Relaxed structures from a DFT study of an O vacancy holding one H in amorphous In-Ga oxide (In:Ga = 1:1)

They can include metastable forms and reference structures, such as a clean host or a free molecule. Learned potentials proposed many of the starting structures, and made any amorphous part.

A periodic cell (Ga36HIn36O107, charge +1), relaxed in HSE06:
180
Lattice="13.2311 0 0 0 13.2311 0 0 0 13.2311" pbc="T T T"
In 3.018 0.675 0.095
Ga 0.847 3.449 0.064
O 6.846 7.18 0.12
O 6.619 4.102 0.204
In 11.217 1.052 0.389
O 9.144 4.979 0.404
In 4.829 10.657 0.509
O 4.227 8.665 0.847
O 1.897 4.679 0.891
In 10.984 4.159 0.965
O 12.496 5.482 0.989
O 12.77 2.586 1.073
O 4.482 5.92 1.15
Ga 0.194 9.225 1.188
O 1.771 7.618 1.288
O 9.234 12.079 1.335
In 5.963 2.492 1.526
Ga 7.69 5.005 1.483
O 6.324 11.589 1.52
O 12.318 13.085 1.554
O 11.859 10.169 1.712
O 1.98 0.758 1.89
In 5.676 7.538 1.918
O 9.832 1.466 1.963
Ga 3.398 4.653 1.959
In 8.002 10.462 2.058
O 1.53 10.046 2.236
O 4.065 2.974 2.253
Ga 2.955 8.876 2.313
In 0.716 6.081 2.386
O 4.2 0.063 2.539
O 9.295 9.05 2.574
O 7.14 6.281 2.715
O 3.997 10.472 2.718
In 0.125 1.182 2.834
O 7.201 3.759 2.801
O 12.901 8.008 2.775
Ga 11.07 8.743 2.789
Ga 12.061 11.647 2.778
In 2.413 11.924 2.785
Ga 9.244 13.121 2.862
O 6.688 1.189 3.042
O 10.367 4.119 2.951
Ga 5.925 12.701 2.969
O 6.655 8.997 3.185
Ga 3.276 1.581 3.256
O 2.481 5.344 3.379
O 10.391 6.969 3.366
Ga 10.333 2.398 3.484
O 4.033 7.869 3.571
O 0.413 12.237 3.617
O 7.871 12.084 3.658
O 10.668 12.377 3.788
In 8.45 7.629 3.855
O 1.622 2.193 4.018
O 12.868 5.353 4.038
Ga 11.044 5.463 4.077
Ga 6.637 4.946 4.171
O 11.883 1.811 4.271
O 11.699 9.835 4.294
In 5.125 9.829 4.39
Ga 13.216 8.667 4.505
O 9.156 1.427 4.55
Ga 3.43 6.362 4.596
Ga 7.331 1.821 4.72
O 4.848 5.011 4.663
O 5.459 11.981 4.681
O 1.55 7.221 4.909
O 2.614 12.373 4.88
O 4.19 1.57 4.962
O 7.759 6.046 5.175
O 1.176 9.815 5.264
In 10.958 0.261 5.544
O 6.87 3.458 5.501
O 9.201 8.691 5.509
Ga 1.01 11.631 5.48
Ga 0.237 6.037 5.647
Ga 4.16 13.015 5.591
Ga 1.433 2.724 5.727
O 10.593 4.807 5.729
In 7.45 12.017 5.736
O 12.332 7.622 5.814
In 4.702 3.349 6.024
O 6.846 0.718 6.125
O 4.003 9.662 6.131
In 10.716 10.109 6.075
O 12.628 12.326 6.095
O 6.747 10.097 6.175
O 0.186 3.986 6.314
O 3.577 6.737 6.443
In 8.621 4.745 6.482
In 2.324 8.516 6.457
O 9.573 12.002 6.486
O 2.719 3.612 6.752
Ga 8.027 8.871 6.836
In 11.514 3.31 6.933
O 1.421 1.346 7.038
O 9.448 2.976 7.239
O 11.735 1.276 7.258
O 4.406 12.78 7.397
Ga 0.05 0.139 7.493
O 0.55 6.387 7.462
O 1.447 11.595 7.472
Ga 12.668 7.984 7.646
O 12.056 9.826 7.649
In 5.289 9.454 7.683
O 6.778 7.994 7.794
O 4.635 2.358 7.925
O 9.217 9.795 7.906
In 6.046 0.763 8.146
Ga 4.12 6.233 8.113
Ga 2.815 2.002 8.207
O 1.154 8.808 8.246
In 0.993 4.578 8.273
O 8.803 5.773 8.263
Ga 9.027 11.644 8.3
O 7.307 12.226 8.308
O 5.635 5.259 8.373
O 12.093 4.242 8.826
O 4.057 8.004 8.788
Ga 0.27 10.648 8.791
In 3.059 11.957 8.785
O 7.128 2.511 8.89
Ga 8.957 2.516 8.899
O 11.389 7.498 8.867
O 12.903 12.486 9.07
O 2.669 5.637 9.207
In 10.523 5.735 9.395
In 7.353 6.753 9.364
O 4.746 10.525 9.393
O 2.539 0.643 9.514
O 1.782 3.04 9.466
Ga 6.017 3.85 9.48
O 9.501 0.896 9.639
In 10.445 9.251 9.568
In 2.141 7.683 9.746
O 10.075 11.433 9.766
H 7.535 10.087 10.049
O 9.677 3.666 10.131
O 1.845 10.881 10.125
O 5.638 0.246 10.237
In 11.331 13.083 10.172
O 12.36 9.921 10.275
O 8.925 7.931 10.434
In 6.488 11.527 10.356
O 12.617 1.514 10.725
O 4.866 3.133 10.735
O 7.077 4.969 10.722
Ga 4.752 8.986 10.653
Ga 1.254 1.249 10.763
O 6.031 7.606 10.768
In 11.795 3.441 10.861
In 2.884 4.028 10.954
O 0.636 7.419 11.082
Ga 8.68 0.68 11.27
O 11.048 5.441 11.366
O 3.177 8.47 11.397
Ga 5.732 1.615 11.47
Ga 13.13 9.059 11.649
O 0.339 4.349 11.744
O 7.585 2.04 11.771
O 3.779 5.644 11.78
O 7.753 12.447 11.783
In 8.585 3.916 11.93
In 7.576 8.615 11.946
O 5.723 10.07 11.911
Ga 1.85 11.4 11.911
O 10.266 13.098 12.111
O 1.381 13.169 12.057
O 2.113 2.413 12.21
In 5.783 5.716 12.293
In 12.64 6.279 12.326
O 10.57 2.804 12.603
O 0.863 10.136 12.763
Ga 9.056 11.672 12.822
In 3.081 7.14 13.03
O 3.326 11.814 13.018
O 5.012 1.397 13.146
O 12.37 8.219 13.11
O 8.558 9.961 13.11

A periodic cell (Ga36HIn36O107, charge +1), relaxed in r2SCAN:
180
Lattice="13.2311 0 0 0 13.2311 0 0 0 13.2311" pbc="T T T"
Ga 0.865 3.432 0.041
In 3.014 0.684 0.063
O 6.713 3.893 0.17
O 6.871 6.764 0.172
O 9.11 5.088 0.32
In 11.279 1.098 0.364
In 4.793 10.613 0.456
In 10.974 4.349 0.846
O 4.252 8.584 0.829
O 12.531 5.616 0.882
O 12.796 2.573 1.05
O 1.879 4.632 0.959
Ga 0.277 9.13 1.067
O 9.479 11.728 1.124
O 4.556 5.744 1.164
O 1.748 7.644 1.247
H 11.111 10.616 1.155
Ga 7.628 5.149 1.384
O 6.31 11.609 1.415
In 6.003 2.465 1.603
O 11.811 10.234 1.72
O 12.235 13.061 1.671
In 7.943 10.346 1.848
O 1.982 0.731 1.881
O 9.762 1.304 1.932
In 5.616 7.437 1.94
Ga 3.402 4.598 2.005
O 1.482 10.011 2.226
O 4.083 2.933 2.302
In 0.744 6.029 2.339
Ga 2.956 8.85 2.295
O 4.229 0.052 2.542
Ga 9.392 12.84 2.606
O 12.861 8.023 2.684
O 9.344 9.164 2.742
O 3.988 10.432 2.686
In 2.442 11.918 2.707
In 0.141 1.223 2.808
O 7.199 3.857 2.751
O 10.392 4.059 2.838
O 7.176 6.353 2.773
Ga 11.06 8.614 2.866
Ga 5.973 12.696 2.899
Ga 12.13 11.64 2.976
O 6.697 1.196 3.132
O 6.646 9.005 3.133
Ga 3.301 1.547 3.285
Ga 10.28 2.336 3.395
O 2.487 5.324 3.418
O 10.327 6.919 3.387
O 7.916 12.049 3.468
O 4.034 7.844 3.565
O 0.489 12.244 3.669
O 10.625 12.276 3.891
O 1.643 2.199 4.004
O 12.842 5.335 3.969
Ga 11.006 5.373 4.027
In 8.422 7.709 3.967
O 11.86 1.785 4.206
Ga 6.669 4.986 4.159
O 11.833 9.889 4.186
Ga 0.096 8.654 4.423
In 5.119 9.815 4.38
Ga 3.436 6.36 4.629
O 5.518 11.966 4.624
O 9.211 1.579 4.699
O 4.874 5.053 4.681
Ga 7.371 1.796 4.797
O 1.536 7.251 4.821
O 2.688 12.345 4.853
O 4.24 1.567 4.989
O 7.76 6.08 5.224
O 1.186 9.821 5.293
O 6.877 3.459 5.515
Ga 1.064 11.649 5.481
In 10.886 0.366 5.566
Ga 0.217 6.032 5.568
O 9.272 8.817 5.637
In 7.513 11.956 5.562
Ga 4.226 13.003 5.569
Ga 1.411 2.725 5.711
O 10.569 4.753 5.686
O 12.31 7.647 5.692
In 10.803 10.324 5.91
In 4.716 3.386 6.029
O 3.958 9.668 6.117
O 12.555 12.273 6.077
O 6.925 0.632 6.178
O 6.746 10.095 6.157
O 0.173 4.005 6.292
In 8.607 4.692 6.479
O 3.531 6.748 6.492
In 2.282 8.482 6.509
O 9.502 11.99 6.519
O 2.731 3.553 6.739
Ga 8.026 8.912 6.934
O 1.418 1.319 6.98
In 11.492 3.344 6.993
O 11.743 1.276 7.295
O 9.444 2.957 7.31
O 0.591 6.457 7.345
O 1.435 11.615 7.438
O 4.446 12.807 7.385
Ga 0.054 0.132 7.454
Ga 12.6 7.952 7.537
O 11.895 9.828 7.616
O 6.698 7.949 7.735
In 5.238 9.418 7.668
O 4.682 2.465 8.032
In 6.073 0.757 8.188
Ga 2.804 2.052 8.18
O 8.706 5.752 8.233
O 1.006 8.908 8.202
In 0.907 4.637 8.287
Ga 3.904 6.306 8.263
O 8.848 9.818 8.29
Ga 9.001 11.701 8.37
O 5.479 5.327 8.453
O 7.282 12.236 8.609
Ga 0.144 10.681 8.714
O 12.074 4.307 8.829
O 11.373 7.449 8.784
In 3.071 11.968 8.755
O 7.095 2.524 8.93
O 3.856 8.104 8.902
Ga 8.922 2.559 8.986
O 12.98 12.517 9.077
O 2.585 5.464 9.201
In 7.142 6.604 9.284
O 2.592 0.641 9.442
Ga 5.799 3.763 9.402
In 10.532 9.273 9.425
O 4.849 10.577 9.369
O 1.694 2.964 9.452
O 9.46 0.914 9.646
In 10.278 5.894 9.578
O 10.32 11.5 9.586
In 11.375 0.034 10.086
In 1.894 8.541 10.058
O 1.862 10.796 10.117
O 9.659 3.75 10.184
O 12.486 9.737 10.249
O 5.541 0.331 10.324
O 9.034 7.635 10.388
In 6.412 11.686 10.506
Ga 1.303 1.334 10.679
O 12.662 1.615 10.702
O 7.008 4.9 10.722
Ga 4.851 9.072 10.67
In 11.822 3.541 10.85
O 6.131 7.736 10.763
O 4.821 3.217 10.885
In 2.652 4.192 10.948
Ga 8.77 0.485 11.345
O 11.172 5.53 11.41
O 1.283 7.155 11.432
Ga 5.722 1.691 11.552
O 3.286 8.934 11.577
O 8.179 12.009 11.579
O 0.443 4.374 11.709
O 3.772 5.735 11.71
O 7.621 1.827 11.822
O 5.783 10.236 11.861
Ga 1.765 11.383 11.94
O 1.452 13.191 11.929
In 8.514 3.785 11.975
In 7.821 8.065 12.043
O 10.455 13.216 12.048
Ga 12.006 9.979 12.053
O 2.142 2.426 12.217
In 12.764 6.502 12.226
In 5.643 5.356 12.332
Ga 9.61 11.102 12.54
O 10.576 2.882 12.616
In 2.948 7.239 12.822
O 0.468 10.432 12.799
O 12.237 8.371 13.064
O 8.484 9.628 13.115
O 5.029 1.346 13.216
O 3.152 11.739 13.201

A periodic cell (Ga36HIn36O107, charge +1), relaxed in HSE06:
180
Lattice="13.2311 0 0 0 13.2311 0 0 0 13.2311" pbc="T T T"
Ga 0.872 3.43 0.034
In 3.005 0.679 0.054
O 6.714 3.854 0.174
O 6.833 6.725 0.179
O 9.081 5.093 0.315
In 11.291 1.122 0.364
In 4.772 10.633 0.507
In 10.951 4.398 0.833
O 4.254 8.572 0.821
O 12.533 5.619 0.866
O 12.827 2.543 1.034
O 1.863 4.601 1
Ga 0.27 9.131 1.067
O 9.465 11.686 1.122
O 4.615 5.665 1.229
O 1.744 7.626 1.228
H 11.098 10.604 1.168
Ga 7.598 5.145 1.383
O 6.308 11.582 1.457
In 5.987 2.461 1.62
O 11.802 10.228 1.726
O 12.238 13.066 1.66
O 1.999 0.707 1.878
O 9.762 1.281 1.916
In 7.936 10.321 1.866
Ga 3.392 4.575 2.027
In 5.594 7.41 1.956
O 1.497 9.998 2.197
O 4.075 2.91 2.319
In 0.738 6.02 2.335
Ga 2.951 8.826 2.284
O 4.23 0.025 2.563
Ga 9.398 12.818 2.587
O 7.186 3.858 2.744
O 12.863 8.027 2.689
O 9.334 9.13 2.74
O 3.979 10.41 2.688
In 2.444 11.9 2.714
In 0.158 1.217 2.78
O 10.416 4.048 2.82
O 7.175 6.352 2.777
Ga 11.058 8.606 2.884
Ga 5.979 12.694 2.915
Ga 12.142 11.648 2.953
O 6.697 1.194 3.136
O 6.632 8.985 3.145
Ga 3.301 1.52 3.291
Ga 10.286 2.321 3.366
O 2.474 5.324 3.423
O 10.33 6.909 3.404
O 4.021 7.82 3.547
O 7.928 12.047 3.475
O 0.502 12.215 3.652
O 10.637 12.269 3.868
O 1.643 2.167 4.009
O 12.841 5.349 3.972
Ga 11.008 5.357 4.027
In 8.423 7.685 3.972
O 11.866 1.76 4.152
Ga 6.668 4.97 4.161
O 11.819 9.87 4.196
Ga 0.091 8.643 4.439
In 5.12 9.81 4.371
Ga 3.437 6.34 4.623
O 5.524 11.949 4.628
O 9.228 1.583 4.688
O 4.877 5.03 4.68
Ga 7.391 1.788 4.8
O 1.52 7.253 4.836
O 2.693 12.323 4.857
O 4.239 1.54 4.991
O 7.764 6.059 5.217
O 1.188 9.81 5.298
In 10.912 0.358 5.522
O 6.878 3.445 5.509
Ga 1.07 11.635 5.484
Ga 0.213 6.035 5.576
O 9.241 8.807 5.648
In 7.515 11.953 5.555
Ga 4.228 12.982 5.573
Ga 1.411 2.722 5.707
O 10.565 4.74 5.68
O 12.304 7.643 5.709
In 10.773 10.287 5.898
In 4.719 3.355 6.007
O 3.986 9.614 6.095
O 12.593 12.304 6.061
O 6.94 0.621 6.176
O 6.75 10.122 6.198
O 0.177 3.999 6.294
In 8.615 4.711 6.494
O 3.498 6.705 6.469
In 2.292 8.472 6.51
O 9.505 11.968 6.494
O 2.744 3.537 6.718
O 1.42 1.326 6.982
In 11.487 3.359 7.003
Ga 8.015 8.935 6.96
O 11.735 1.297 7.231
O 9.445 2.994 7.338
Ga 0.039 0.168 7.435
O 0.555 6.437 7.362
O 1.461 11.59 7.443
O 4.457 12.797 7.389
Ga 12.594 7.945 7.549
O 11.9 9.848 7.588
In 5.224 9.403 7.678
O 6.699 7.965 7.758
O 4.689 2.46 8.007
In 6.074 0.778 8.183
Ga 2.814 2.062 8.167
Ga 3.884 6.291 8.237
O 0.988 8.902 8.189
In 0.9 4.629 8.291
O 8.68 5.747 8.253
O 8.858 9.835 8.309
Ga 9.001 11.724 8.346
O 5.468 5.355 8.498
O 7.305 12.287 8.634
Ga 0.177 10.706 8.696
O 12.088 4.285 8.831
O 11.332 7.493 8.792
O 3.776 8.104 8.791
In 3.071 11.992 8.754
O 7.093 2.544 8.941
Ga 8.921 2.591 9.008
O 12.982 12.546 9.047
O 2.579 5.457 9.202
In 7.13 6.63 9.316
O 2.599 0.654 9.431
O 1.712 2.971 9.444
Ga 5.822 3.795 9.433
In 10.598 9.372 9.359
O 4.885 10.571 9.371
O 10.334 11.557 9.541
In 10.236 5.941 9.607
O 9.492 0.962 9.668
In 1.947 8.545 10.001
In 11.396 0.059 10.091
O 1.883 10.805 10.111
O 9.647 3.784 10.211
O 12.486 9.805 10.236
O 5.546 0.356 10.321
O 8.946 7.53 10.421
In 6.432 11.737 10.511
Ga 1.313 1.348 10.669
O 12.677 1.645 10.682
Ga 4.9 9.175 10.74
In 11.823 3.565 10.849
O 6.974 4.915 10.756
O 6.129 7.819 10.772
O 4.825 3.225 10.893
In 2.647 4.192 10.94
Ga 8.806 0.491 11.352
O 11.211 5.558 11.384
O 1.277 7.21 11.396
O 3.303 8.941 11.538
Ga 5.728 1.698 11.563
O 8.212 12.013 11.569
O 0.459 4.387 11.711
O 7.633 1.82 11.819
O 3.731 5.704 11.797
O 5.743 10.371 11.903
Ga 1.76 11.387 11.937
O 1.476 13.197 11.907
O 10.493 0.028 12.045
In 8.498 3.783 11.982
Ga 12.007 9.979 12.049
In 7.82 7.993 12.08
O 2.145 2.429 12.208
In 12.793 6.509 12.216
In 5.602 5.298 12.377
Ga 9.574 11.042 12.547
O 10.598 2.92 12.63
In 2.921 7.29 12.78
O 0.455 10.451 12.797
O 12.258 8.373 13.048
O 8.424 9.596 13.121
O 5.015 1.349 13.218
O 3.138 11.739 13.209
